Relaxed structures from a DFT study of the reaction Cl* + H* → HCl(g) (recombinative desorption) at neighbouring atoms of two dimers in one row (Si-Cl and Si-H) on otherwise clean Si0.5Ge0.5(001)-2×1

They can include metastable forms and reference structures, such as a clean host or a free molecule. Learned potentials proposed many of the starting structures, and made any amorphous part.

A slab (ClGe56H33Si56), relaxed in r2SCAN+rVV10 with the first 64 atoms held:
146
Lattice="15.6879 0 0 0 15.6879 0 0 0 22.5" pbc="T T F"
H 1.961 0.828 6.033
H 5.883 0.79 6
H 9.805 0.828 6.033
H 13.727 0.79 6
H 1.961 3.094 6.033
H 5.883 3.132 6
H 9.805 3.094 6.033
H 13.727 3.132 6
H 1.961 4.75 6.033
H 5.883 4.75 6.033
H 9.805 4.712 6
H 13.727 4.712 6
H 1.961 7.016 6.033
H 5.883 7.016 6.033
H 9.805 7.054 6
H 13.727 7.054 6
H 1.961 8.634 6
H 5.883 8.634 6
H 9.805 8.634 6
H 13.727 8.672 6.033
H 13.727 10.938 6.033
H 1.961 10.976 6
H 5.883 10.976 6
H 9.805 10.976 6
H 1.961 12.594 6.033
H 5.883 12.594 6.033
H 9.805 12.556 6
H 13.727 12.594 6.033
H 1.961 14.86 6.033
H 5.883 14.86 6.033
H 9.805 14.898 6
H 13.727 14.86 6.033
Si 1.961 1.961 7
Ge 5.883 1.961 7
Si 9.805 1.961 7
Ge 13.727 1.961 7
Si 1.961 5.883 7
Si 5.883 5.883 7
Ge 9.805 5.883 7
Ge 13.727 5.883 7
Ge 1.961 9.805 7
Ge 5.883 9.805 7
Ge 9.805 9.805 7
Si 13.727 9.805 7
Si 1.961 13.727 7
Si 5.883 13.727 7
Ge 9.805 13.727 7
Si 13.727 13.727 7
Si 0 1.961 8.387
Ge 3.922 1.961 8.387
Si 7.844 1.961 8.387
Ge 11.766 1.961 8.387
Ge 0 5.883 8.387
Si 3.922 5.883 8.387
Ge 7.844 5.883 8.387
Ge 11.766 5.883 8.387
Ge 0 9.805 8.387
Si 3.922 9.805 8.387
Si 7.844 9.805 8.387
Si 11.766 9.805 8.387
Ge 0 13.727 8.387
Ge 3.922 13.727 8.387
Si 7.844 13.727 8.387
Si 11.766 13.727 8.387
Si 7.824 0 9.734
Si 3.97 3.942 9.722
Si 7.858 11.761 9.724
Si 11.792 11.763 9.723
Si 15.626 0.028 9.757
Ge 7.829 3.902 9.784
Si 11.842 3.928 9.773
Ge 15.652 3.888 9.78
Ge 3.905 7.846 9.761
Si 15.659 7.842 9.764
Ge 7.812 7.872 9.789
Ge 11.776 7.875 9.786
Ge 3.962 11.739 9.775
Si 0 11.769 9.759
Ge 3.91 15.685 9.82
Ge 11.779 15.659 9.807
Si 1.957 11.744 11.036
Si 9.826 11.782 11.016
Si 1.878 0.025 11.063
Ge 2.023 3.881 11.058
Ge 9.87 3.897 11.095
Si 1.903 7.876 11.057
Si 9.793 7.928 11.086
Si 9.751 15.664 11.075
Ge 5.854 3.904 11.239
Si 13.728 3.882 11.225
Ge 13.749 7.868 11.246
Ge 5.949 11.767 11.228
Ge 13.748 11.785 11.193
Si 13.737 15.682 11.231
Ge 5.847 7.865 11.272
Ge 5.906 15.662 11.25
Si 1.96 1.928 12.42
Si 9.795 1.914 12.419
Ge 1.956 5.9 12.412
Ge 9.819 5.965 12.433
Si 1.945 9.823 12.366
Si 9.781 9.856 12.385
Ge 1.942 13.719 12.388
Si 9.767 13.706 12.366
Si 13.716 1.947 12.601
Si 13.772 9.838 12.64
Si 13.747 13.747 12.627
Ge 5.827 1.943 12.723
Ge 13.794 5.838 12.668
Ge 5.831 5.871 12.702
Ge 5.866 9.827 12.739
Ge 5.933 13.706 12.752
Ge 0.049 1.895 13.931
Ge 11.69 2.031 13.935
Si 0.109 9.746 13.881
Si 3.739 9.905 13.928
Si 7.985 9.895 13.922
Ge 11.705 9.963 13.888
Ge 11.677 13.538 13.878
Si 0.045 13.822 13.946
Ge 7.943 1.774 14.001
Si 3.75 2.02 13.971
Ge 11.747 5.676 14.026
Ge 7.9 5.923 14.017
Si 0.119 6.003 13.993
Si 3.815 13.562 13.96
Si 8.046 13.721 13.961
Ge 3.803 5.759 14.096
Si 0.959 3.948 14.719
Si 2.871 7.863 14.683
Si 0.945 11.797 14.652
Ge 10.771 15.613 14.722
Ge 8.908 3.855 14.838
Ge 11.007 7.837 14.768
Ge 2.919 15.615 14.76
Si 8.589 7.942 15.093
Si 8.651 11.781 15.168
Si 0.632 7.909 15.334
Si 8.487 15.564 15.422
Si 11.218 3.839 15.498
Ge 3.233 11.736 15.507
Ge 0.512 15.661 15.542
Ge 3.235 3.821 15.598
Ge 11.147 11.755 15.573
H 7.955 11.763 16.49
Cl 8.102 8.004 17.109

A slab (ClGe56H33Si56), relaxed in r2SCAN+rVV10 with the first 64 atoms held:
146
Lattice="15.6879 0 0 0 15.6879 0 0 0 25" pbc="T T F"
H 1.961 0.828 6.032
H 5.883 0.79 6
H 9.805 0.828 6.032
H 13.727 0.79 6
H 1.961 3.094 6.032
H 5.883 3.132 6
H 9.805 3.094 6.032
H 13.727 3.132 6
H 1.961 4.75 6.032
H 5.883 4.75 6.032
H 9.805 4.712 6
H 13.727 4.712 6
H 1.961 7.016 6.032
H 5.883 7.016 6.032
H 9.805 7.054 6
H 13.727 7.054 6
H 1.961 8.634 6
H 5.883 8.634 6
H 9.805 8.634 6
H 13.727 8.672 6.032
H 13.727 10.938 6.032
H 1.961 10.976 6
H 5.883 10.976 6
H 9.805 10.976 6
H 1.961 12.594 6.032
H 5.883 12.594 6.032
H 9.805 12.556 6
H 13.727 12.594 6.032
H 1.961 14.86 6.032
H 5.883 14.86 6.032
H 9.805 14.898 6
H 13.727 14.86 6.032
Si 1.961 1.961 7
Ge 5.883 1.961 7
Si 9.805 1.961 7
Ge 13.727 1.961 7
Si 1.961 5.883 7
Si 5.883 5.883 7
Ge 9.805 5.883 7
Ge 13.727 5.883 7
Ge 1.961 9.805 7
Ge 5.883 9.805 7
Ge 9.805 9.805 7
Si 13.727 9.805 7
Si 1.961 13.727 7
Si 5.883 13.727 7
Ge 9.805 13.727 7
Si 13.727 13.727 7
Si 0 1.961 8.387
Ge 3.922 1.961 8.387
Si 7.844 1.961 8.387
Ge 11.766 1.961 8.387
Ge 0 5.883 8.387
Si 3.922 5.883 8.387
Ge 7.844 5.883 8.387
Ge 11.766 5.883 8.387
Ge 0 9.805 8.387
Si 3.922 9.805 8.387
Si 7.844 9.805 8.387
Si 11.766 9.805 8.387
Ge 0 13.727 8.387
Ge 3.922 13.727 8.387
Si 7.844 13.727 8.387
Si 11.766 13.727 8.387
Si 7.824 0 9.734
Si 3.97 3.942 9.722
Si 7.858 11.759 9.725
Si 11.792 11.763 9.724
Si 15.626 0.029 9.757
Ge 7.83 3.901 9.783
Si 11.842 3.927 9.774
Ge 15.652 3.888 9.781
Ge 3.904 7.846 9.761
Si 15.658 7.843 9.764
Ge 7.811 7.872 9.789
Ge 11.776 7.876 9.786
Ge 3.962 11.739 9.774
Si 0 11.769 9.759
Ge 3.91 15.686 9.82
Ge 11.779 15.659 9.807
Si 1.957 11.745 11.036
Si 9.827 11.776 11.018
Si 1.878 0.025 11.064
Ge 2.023 3.882 11.057
Ge 9.87 3.892 11.095
Si 1.903 7.877 11.057
Si 9.792 7.923 11.085
Si 9.751 15.662 11.074
Ge 5.854 3.905 11.237
Si 13.728 3.883 11.226
Ge 13.749 7.868 11.247
Ge 5.948 11.766 11.227
Ge 13.748 11.787 11.194
Ge 5.906 15.663 11.248
Si 13.737 15.683 11.232
Ge 5.847 7.866 11.272
Si 1.96 1.929 12.42
Si 9.794 1.91 12.419
Ge 1.956 5.901 12.412
Ge 9.82 5.96 12.43
Si 1.946 9.823 12.366
Si 9.78 9.849 12.39
Ge 1.942 13.72 12.389
Si 9.765 13.703 12.362
Si 13.715 1.948 12.604
Si 13.773 9.839 12.641
Si 13.747 13.749 12.629
Ge 5.827 1.945 12.721
Ge 13.792 5.839 12.669
Ge 5.832 5.872 12.701
Ge 5.865 9.828 12.739
Ge 5.932 13.706 12.748
Ge 0.049 1.896 13.933
Ge 11.688 2.039 13.94
Si 0.111 9.747 13.881
Si 3.739 9.906 13.929
Si 7.982 9.894 13.925
Ge 11.708 9.973 13.895
Ge 11.673 13.548 13.875
Si 0.046 13.825 13.949
Ge 7.941 1.775 13.999
Si 3.752 2.023 13.969
Ge 11.742 5.684 14.022
Ge 7.902 5.924 14.015
Si 0.119 6.004 13.992
Si 3.817 13.563 13.959
Si 8.043 13.722 13.957
Ge 3.804 5.761 14.095
Si 0.961 3.95 14.719
Si 2.872 7.864 14.684
Si 0.947 11.799 14.652
Ge 10.762 15.622 14.723
Ge 8.907 3.856 14.837
Ge 11.009 7.848 14.771
Ge 2.925 15.618 14.757
Si 8.59 7.943 15.095
Si 8.647 11.784 15.166
Si 0.633 7.909 15.333
Si 8.477 15.563 15.421
Si 11.215 3.847 15.501
Ge 3.235 11.738 15.507
Ge 0.521 15.664 15.543
Ge 3.237 3.823 15.597
Ge 11.142 11.769 15.574
H 7.95 11.766 16.488
Cl 8.103 7.997 17.111

A slab (Ge56H32Si56), relaxed in r2SCAN+rVV10 with the first 64 atoms held:
144
Lattice="15.6879 0 0 0 15.6879 0 0 0 25" pbc="T T F"
H 1.961 0.828 6.032
H 5.883 0.79 6
H 9.805 0.828 6.032
H 13.727 0.79 6
H 1.961 3.094 6.032
H 5.883 3.132 6
H 9.805 3.094 6.032
H 13.727 3.132 6
H 1.961 4.75 6.032
H 5.883 4.75 6.032
H 9.805 4.712 6
H 13.727 4.712 6
H 1.961 7.016 6.032
H 5.883 7.016 6.032
H 9.805 7.054 6
H 13.727 7.054 6
H 1.961 8.634 6
H 5.883 8.634 6
H 9.805 8.634 6
H 13.727 8.672 6.032
H 13.727 10.938 6.032
H 1.961 10.976 6
H 5.883 10.976 6
H 9.805 10.976 6
H 1.961 12.594 6.032
H 5.883 12.594 6.032
H 9.805 12.556 6
H 13.727 12.594 6.032
H 1.961 14.86 6.032
H 5.883 14.86 6.032
H 9.805 14.898 6
H 13.727 14.86 6.032
Si 1.961 1.961 7
Ge 5.883 1.961 7
Si 9.805 1.961 7
Ge 13.727 1.961 7
Si 1.961 5.883 7
Si 5.883 5.883 7
Ge 9.805 5.883 7
Ge 13.727 5.883 7
Ge 1.961 9.805 7
Ge 5.883 9.805 7
Ge 9.805 9.805 7
Si 13.727 9.805 7
Si 1.961 13.727 7
Si 5.883 13.727 7
Ge 9.805 13.727 7
Si 13.727 13.727 7
Si 0 1.961 8.387
Ge 3.922 1.961 8.387
Si 7.844 1.961 8.387
Ge 11.766 1.961 8.387
Ge 0 5.883 8.387
Si 3.922 5.883 8.387
Ge 7.844 5.883 8.387
Ge 11.766 5.883 8.387
Ge 0 9.805 8.387
Si 3.922 9.805 8.387
Si 7.844 9.805 8.387
Si 11.766 9.805 8.387
Ge 0 13.727 8.387
Ge 3.922 13.727 8.387
Si 7.844 13.727 8.387
Si 11.766 13.727 8.387
Si 7.824 0.001 9.728
Si 3.966 3.944 9.725
Si 7.85 11.761 9.718
Si 11.78 11.762 9.725
Si 15.636 0.031 9.752
Ge 7.826 3.892 9.776
Si 11.832 3.926 9.777
Ge 15.635 3.892 9.791
Ge 3.912 7.847 9.767
Si 15.664 7.843 9.764
Ge 7.828 7.874 9.793
Ge 11.789 7.874 9.784
Ge 3.959 11.738 9.776
Si 15.68 11.766 9.765
Ge 3.918 15.685 9.821
Ge 11.786 15.661 9.801
Si 1.953 11.743 11.038
Si 9.807 11.765 11.014
Si 1.885 0.028 11.063
Ge 2.016 3.885 11.055
Ge 9.852 3.892 11.09
Si 1.908 7.874 11.06
Si 9.813 7.897 11.092
Si 9.755 15.673 11.059
Si 13.748 0.013 11.22
Ge 5.858 3.912 11.236
Si 13.708 3.91 11.249
Ge 5.947 11.764 11.231
Ge 13.73 11.769 11.203
Ge 5.864 7.869 11.276
Ge 13.761 7.855 11.252
Ge 5.915 15.666 11.255
Si 9.727 13.709 12.332
Si 1.962 1.932 12.418
Si 9.79 1.906 12.416
Ge 1.953 5.899 12.419
Ge 9.887 5.926 12.431
Si 1.949 9.822 12.369
Si 9.798 9.843 12.39
Ge 1.947 13.722 12.385
Si 13.721 1.956 12.604
Si 13.793 13.756 12.596
Ge 5.83 1.953 12.722
Ge 5.853 5.88 12.706
Ge 13.738 5.859 12.725
Si 13.769 9.823 12.658
Ge 5.885 9.825 12.752
Ge 5.935 13.704 12.752
Ge 11.7 13.737 13.806
Ge 0.056 1.906 13.933
Ge 11.698 2.101 13.944
Si 0.115 9.741 13.891
Ge 11.708 9.655 13.936
Si 3.747 9.905 13.929
Ge 7.947 1.802 14
Si 3.753 2.03 13.968
Ge 7.922 5.931 14.047
Si 0.105 6.012 13.995
Si 8.001 9.941 13.968
Si 3.818 13.564 13.958
Si 8.043 13.691 13.971
Si 0.062 13.831 13.955
Ge 3.813 5.76 14.092
Ge 11.673 5.892 14.09
Si 0.958 3.965 14.723
Si 2.882 7.862 14.684
Si 8.947 7.946 14.747
Ge 10.714 11.72 14.726
Si 0.949 11.795 14.652
Ge 10.699 0.038 14.75
Ge 8.973 3.871 14.828
Ge 2.929 15.623 14.754
Si 0.647 7.906 15.34
Si 8.435 11.806 15.397
Si 8.423 15.565 15.416
Si 11.262 3.932 15.476
Ge 3.238 11.74 15.506
Ge 0.53 15.675 15.546
Ge 3.237 3.827 15.598
Ge 11.211 7.853 15.599

A slab (Ge56H32Si56), relaxed in r2SCAN+rVV10 with the first 64 atoms held:
144
Lattice="15.6879 0 0 0 15.6879 0 0 0 25" pbc="T T F"
H 1.961 0.828 6.032
H 5.883 0.79 6
H 9.805 0.828 6.032
H 13.727 0.79 6
H 1.961 3.094 6.032
H 5.883 3.132 6
H 9.805 3.094 6.032
H 13.727 3.132 6
H 1.961 4.75 6.032
H 5.883 4.75 6.032
H 9.805 4.712 6
H 13.727 4.712 6
H 1.961 7.016 6.032
H 5.883 7.016 6.032
H 9.805 7.054 6
H 13.727 7.054 6
H 1.961 8.634 6
H 5.883 8.634 6
H 9.805 8.634 6
H 13.727 8.672 6.032
H 13.727 10.938 6.032
H 1.961 10.976 6
H 5.883 10.976 6
H 9.805 10.976 6
H 1.961 12.594 6.032
H 5.883 12.594 6.032
H 9.805 12.556 6
H 13.727 12.594 6.032
H 1.961 14.86 6.032
H 5.883 14.86 6.032
H 9.805 14.898 6
H 13.727 14.86 6.032
Si 1.961 1.961 7
Ge 5.883 1.961 7
Si 9.805 1.961 7
Ge 13.727 1.961 7
Si 1.961 5.883 7
Si 5.883 5.883 7
Ge 9.805 5.883 7
Ge 13.727 5.883 7
Ge 1.961 9.805 7
Ge 5.883 9.805 7
Ge 9.805 9.805 7
Si 13.727 9.805 7
Si 1.961 13.727 7
Si 5.883 13.727 7
Ge 9.805 13.727 7
Si 13.727 13.727 7
Si 0 1.961 8.387
Ge 3.922 1.961 8.387
Si 7.844 1.961 8.387
Ge 11.766 1.961 8.387
Ge 0 5.883 8.387
Si 3.922 5.883 8.387
Ge 7.844 5.883 8.387
Ge 11.766 5.883 8.387
Ge 0 9.805 8.387
Si 3.922 9.805 8.387
Si 7.844 9.805 8.387
Si 11.766 9.805 8.387
Ge 0 13.727 8.387
Ge 3.922 13.727 8.387
Si 7.844 13.727 8.387
Si 11.766 13.727 8.387
Si 7.853 0.003 9.724
Si 3.924 3.947 9.733
Si 7.824 11.763 9.729
Si 11.758 11.765 9.723
Ge 3.957 0 9.807
Si 15.666 0.029 9.752
Ge 7.773 3.896 9.779
Si 11.794 3.921 9.78
Ge 15.597 3.89 9.779
Si 0.018 7.846 9.764
Ge 3.961 7.847 9.756
Ge 7.865 7.869 9.794
Ge 11.829 7.873 9.789
Ge 3.915 11.737 9.783
Si 15.645 11.767 9.763
Ge 11.824 15.657 9.802
Si 1.938 0.032 11.04
Si 1.972 7.883 11.043
Si 9.785 11.766 11.019
Si 9.793 15.675 11.049
Ge 1.952 3.888 11.058
Ge 9.795 3.878 11.085
Si 9.857 7.883 11.096
Si 1.897 11.746 11.051
Si 13.672 3.892 11.236
Ge 5.9 11.758 11.237
Ge 13.693 11.774 11.205
Ge 5.954 15.682 11.243
Si 13.793 15.686 11.232
Ge 5.801 3.924 11.255
Ge 5.908 7.86 11.275
Ge 13.814 7.861 11.256
Si 9.779 13.721 12.344
Si 1.971 1.923 12.407
Si 9.795 1.897 12.416
Ge 1.958 5.916 12.399
Ge 9.836 5.907 12.45
Si 1.942 9.814 12.373
Si 9.805 9.836 12.383
Ge 1.941 13.744 12.373
Si 13.715 1.947 12.601
Si 13.758 13.747 12.627
Ge 5.831 1.952 12.724
Ge 13.783 5.841 12.696
Ge 5.891 5.892 12.738
Si 13.771 9.829 12.661
Ge 5.895 13.718 12.729
Ge 5.886 9.816 12.757
Ge 11.69 1.871 13.927
Ge 0.062 2.073 13.911
Si 3.744 9.711 13.932
Ge 11.705 9.684 13.929
Si 0.114 9.901 13.902
Si 0.062 13.563 13.925
Si 8.004 13.592 13.936
Ge 11.677 13.891 13.874
Si 3.749 1.812 13.964
Ge 7.943 2.03 14.017
Si 0.137 5.76 13.999
Ge 3.811 6.043 14.049
Si 8.009 9.918 13.955
Si 3.792 13.875 13.968
Ge 7.951 5.797 14.095
Ge 11.74 5.996 14.071
Si 10.814 3.929 14.717
Si 0.967 7.849 14.672
Si 8.873 7.882 14.742
Ge 2.878 11.8 14.718
Ge 10.786 11.788 14.71
Si 8.863 15.638 14.692
Ge 2.887 3.905 14.78
Ge 0.929 15.63 14.773
Si 0.581 3.915 15.44
Si 3.175 7.94 15.423
Si 0.569 11.735 15.369
Si 8.489 11.767 15.41
Ge 11.154 0.003 15.55
Ge 8.545 3.882 15.641
Ge 11.164 7.899 15.614
Ge 3.319 15.68 15.571

A slab (Ge56H32Si56), relaxed in r2SCAN+rVV10 with the first 64 atoms held:
144
Lattice="15.6879 0 0 0 15.6879 0 0 0 25" pbc="T T F"
H 1.961 0.828 6.032
H 5.883 0.79 6
H 9.805 0.828 6.032
H 13.727 0.79 6
H 1.961 3.094 6.032
H 5.883 3.132 6
H 9.805 3.094 6.032
H 13.727 3.132 6
H 1.961 4.75 6.032
H 5.883 4.75 6.032
H 9.805 4.712 6
H 13.727 4.712 6
H 1.961 7.016 6.032
H 5.883 7.016 6.032
H 9.805 7.054 6
H 13.727 7.054 6
H 1.961 8.634 6
H 5.883 8.634 6
H 9.805 8.634 6
H 13.727 8.672 6.032
H 13.727 10.938 6.032
H 1.961 10.976 6
H 5.883 10.976 6
H 9.805 10.976 6
H 1.961 12.594 6.032
H 5.883 12.594 6.032
H 9.805 12.556 6
H 13.727 12.594 6.032
H 1.961 14.86 6.032
H 5.883 14.86 6.032
H 9.805 14.898 6
H 13.727 14.86 6.032
Si 1.961 1.961 7
Ge 5.883 1.961 7
Si 9.805 1.961 7
Ge 13.727 1.961 7
Si 1.961 5.883 7
Si 5.883 5.883 7
Ge 9.805 5.883 7
Ge 13.727 5.883 7
Ge 1.961 9.805 7
Ge 5.883 9.805 7
Ge 9.805 9.805 7
Si 13.727 9.805 7
Si 1.961 13.727 7
Si 5.883 13.727 7
Ge 9.805 13.727 7
Si 13.727 13.727 7
Si 0 1.961 8.387
Ge 3.922 1.961 8.387
Si 7.844 1.961 8.387
Ge 11.766 1.961 8.387
Ge 0 5.883 8.387
Si 3.922 5.883 8.387
Ge 7.844 5.883 8.387
Ge 11.766 5.883 8.387
Ge 0 9.805 8.387
Si 3.922 9.805 8.387
Si 7.844 9.805 8.387
Si 11.766 9.805 8.387
Ge 0 13.727 8.387
Ge 3.922 13.727 8.387
Si 7.844 13.727 8.387
Si 11.766 13.727 8.387
Si 7.82 0 9.729
Si 3.979 3.946 9.731
Si 7.857 11.763 9.716
Si 11.797 11.766 9.718
Ge 3.906 -0.001 9.816
Si 15.628 0.03 9.756
Ge 7.833 3.897 9.781
Si 11.847 3.923 9.768
Ge 15.65 3.89 9.786
Ge 3.904 7.846 9.764
Si 15.653 7.843 9.766
Ge 7.807 7.872 9.792
Ge 11.764 7.877 9.793
Ge 3.964 11.737 9.778
Si -0.001 11.767 9.76
Ge 11.782 15.656 9.806
Si 1.956 11.742 11.036
Si 9.825 11.77 10.996
Si 1.879 0.029 11.064
Ge 2.026 3.885 11.058
Ge 9.876 3.887 11.075
Si 1.9 7.876 11.056
Si 9.777 7.899 11.103
Si 9.748 15.665 11.064
Si 13.74 0.003 11.232
Si 13.724 3.895 11.235
Ge 5.959 11.753 11.231
Ge 13.746 11.78 11.199
Ge 5.902 15.679 11.241
Ge 5.869 3.925 11.254
Ge 5.843 7.857 11.28
Ge 13.741 7.866 11.25
Si 9.787 13.695 12.344
Si 1.963 1.931 12.422
Si 9.796 1.909 12.402
Ge 1.951 5.903 12.415
Ge 9.821 5.913 12.436
Si 1.947 9.821 12.367
Si 9.805 9.864 12.374
Ge 1.942 13.72 12.382
Si 13.717 1.955 12.604
Si 13.767 13.75 12.621
Ge 5.837 1.953 12.724
Ge 5.871 5.887 12.745
Ge 13.764 5.85 12.691
Si 13.766 9.833 12.651
Ge 5.908 13.711 12.721
Ge 5.882 9.818 12.754
Ge 0.052 1.902 13.934
Ge 11.688 2.08 13.933
Si 0.111 9.743 13.884
Si 3.742 9.899 13.93
Ge 11.696 9.941 13.905
Ge 11.69 13.587 13.866
Si 8.009 13.805 13.942
Ge 7.961 1.821 13.986
Si 3.758 2.033 13.969
Si 0.109 6.009 13.995
Si 8.005 9.743 13.958
Si 3.808 13.567 13.956
Si 0.056 13.826 13.951
Ge 11.71 5.726 14.056
Ge 3.806 5.767 14.092
Ge 7.95 6.055 14.07
Si 0.961 3.958 14.72
Si 2.861 7.862 14.69
Si 0.95 11.795 14.651
Si 8.887 11.777 14.686
Ge 10.777 15.662 14.721
Ge 8.884 3.929 14.841
Ge 10.803 7.855 14.78
Ge 2.929 15.629 14.754
Si 0.622 7.91 15.345
Si 8.488 15.611 15.441
Si 11.195 3.865 15.517
Si 8.506 7.963 15.478
Ge 3.239 11.737 15.504
Ge 11.183 11.781 15.548
Ge 0.53 15.669 15.544
Ge 3.237 3.831 15.595

A slab (ClGe56H35Si56), relaxed in r2SCAN+rVV10 with the first 64 atoms held:
148
Lattice="15.6879 0 0 0 15.6879 0 0 0 25" pbc="T T F"
H 1.961 0.828 6.032
H 5.883 0.79 6
H 9.805 0.828 6.032
H 13.727 0.79 6
H 1.961 3.094 6.032
H 5.883 3.132 6
H 9.805 3.094 6.032
H 13.727 3.132 6
H 1.961 4.75 6.032
H 5.883 4.75 6.032
H 9.805 4.712 6
H 13.727 4.712 6
H 1.961 7.016 6.032
H 5.883 7.016 6.032
H 9.805 7.054 6
H 13.727 7.054 6
H 1.961 8.634 6
H 5.883 8.634 6
H 9.805 8.634 6
H 13.727 8.672 6.032
H 13.727 10.938 6.032
H 1.961 10.976 6
H 5.883 10.976 6
H 9.805 10.976 6
H 1.961 12.594 6.032
H 5.883 12.594 6.032
H 9.805 12.556 6
H 13.727 12.594 6.032
H 1.961 14.86 6.032
H 5.883 14.86 6.032
H 9.805 14.898 6
H 13.727 14.86 6.032
Si 1.961 1.961 7
Ge 5.883 1.961 7
Si 9.805 1.961 7
Ge 13.727 1.961 7
Si 1.961 5.883 7
Si 5.883 5.883 7
Ge 9.805 5.883 7
Ge 13.727 5.883 7
Ge 1.961 9.805 7
Ge 5.883 9.805 7
Ge 9.805 9.805 7
Si 13.727 9.805 7
Si 1.961 13.727 7
Si 5.883 13.727 7
Ge 9.805 13.727 7
Si 13.727 13.727 7
Si 0 1.961 8.387
Ge 3.922 1.961 8.387
Si 7.844 1.961 8.387
Ge 11.766 1.961 8.387
Ge 0 5.883 8.387
Si 3.922 5.883 8.387
Ge 7.844 5.883 8.387
Ge 11.766 5.883 8.387
Ge 0 9.805 8.387
Si 3.922 9.805 8.387
Si 7.844 9.805 8.387
Si 11.766 9.805 8.387
Ge 0 13.727 8.387
Ge 3.922 13.727 8.387
Si 7.844 13.727 8.387
Si 11.766 13.727 8.387
Si 7.824 0.001 9.732
Si 3.971 3.944 9.727
Si 7.854 11.761 9.716
Si 11.788 11.764 9.721
Ge 3.912 -0.001 9.819
Si 15.631 0.031 9.754
Ge 7.831 3.893 9.779
Si 11.836 3.923 9.775
Ge 15.641 3.891 9.789
Ge 3.906 7.846 9.764
Si 15.659 7.843 9.765
Ge 7.818 7.873 9.789
Ge 11.778 7.875 9.786
Ge 3.96 11.738 9.775
Si 15.684 11.768 9.762
Ge 11.781 15.659 9.805
Si 1.955 11.744 11.039
Si 9.817 11.757 11.005
Si 1.882 0.029 11.064
Ge 2.02 3.885 11.057
Ge 9.861 3.888 11.091
Si 1.904 7.876 11.059
Si 9.796 7.892 11.09
Si 9.752 15.664 11.071
Si 13.742 0.012 11.226
Ge 5.862 3.916 11.242
Si 13.715 3.903 11.242
Ge 13.752 7.862 11.249
Ge 5.951 11.762 11.226
Ge 13.739 11.778 11.199
Ge 5.908 15.674 11.249
Ge 5.854 7.861 11.271
Si 9.755 13.692 12.333
Si 1.962 1.932 12.42
Si 9.792 1.905 12.423
Ge 1.953 5.901 12.418
Ge 9.856 5.918 12.419
Si 1.949 9.823 12.369
Si 9.805 9.839 12.367
Ge 1.946 13.723 12.386
Si 13.717 1.959 12.609
Si 13.774 9.832 12.649
Si 13.779 13.758 12.608
Ge 5.833 1.954 12.725
Ge 5.861 5.88 12.718
Ge 13.754 5.856 12.706
Ge 5.876 9.822 12.738
Ge 5.923 13.71 12.736
Ge 11.682 13.697 13.81
Ge 0.054 1.906 13.935
Si 0.115 9.745 13.89
Si 8.011 9.85 13.907
Ge 11.687 9.814 13.87
Si 3.747 9.903 13.929
Si 8.037 13.759 13.942
Ge 7.949 1.806 14.01
Si 3.754 2.031 13.969
Ge 11.694 2.101 13.955
Ge 11.677 5.806 14.038
Si 0.108 6.013 13.997
Ge 7.953 5.951 14.01
Si 3.817 13.567 13.959
Si 0.059 13.831 13.955
Ge 3.813 5.761 14.09
Si 0.96 3.964 14.722
Si 2.88 7.861 14.688
Si 0.953 11.797 14.653
Ge 10.729 0.027 14.753
Ge 8.937 3.882 14.848
Ge 2.93 15.626 14.757
Si 8.579 11.79 15.126
Si 8.637 7.946 15.157
Ge 11.077 7.866 15.203
Ge 11.019 11.774 15.157
Si 0.642 7.91 15.343
Si 8.446 15.582 15.437
Si 11.237 3.919 15.5
Ge 3.242 11.739 15.505
Ge 0.529 15.674 15.546
Ge 3.238 3.83 15.598
H 8.054 11.769 16.521
H 11.62 11.827 16.569
H 11.567 7.975 16.655
Cl 7.859 8.02 17.084
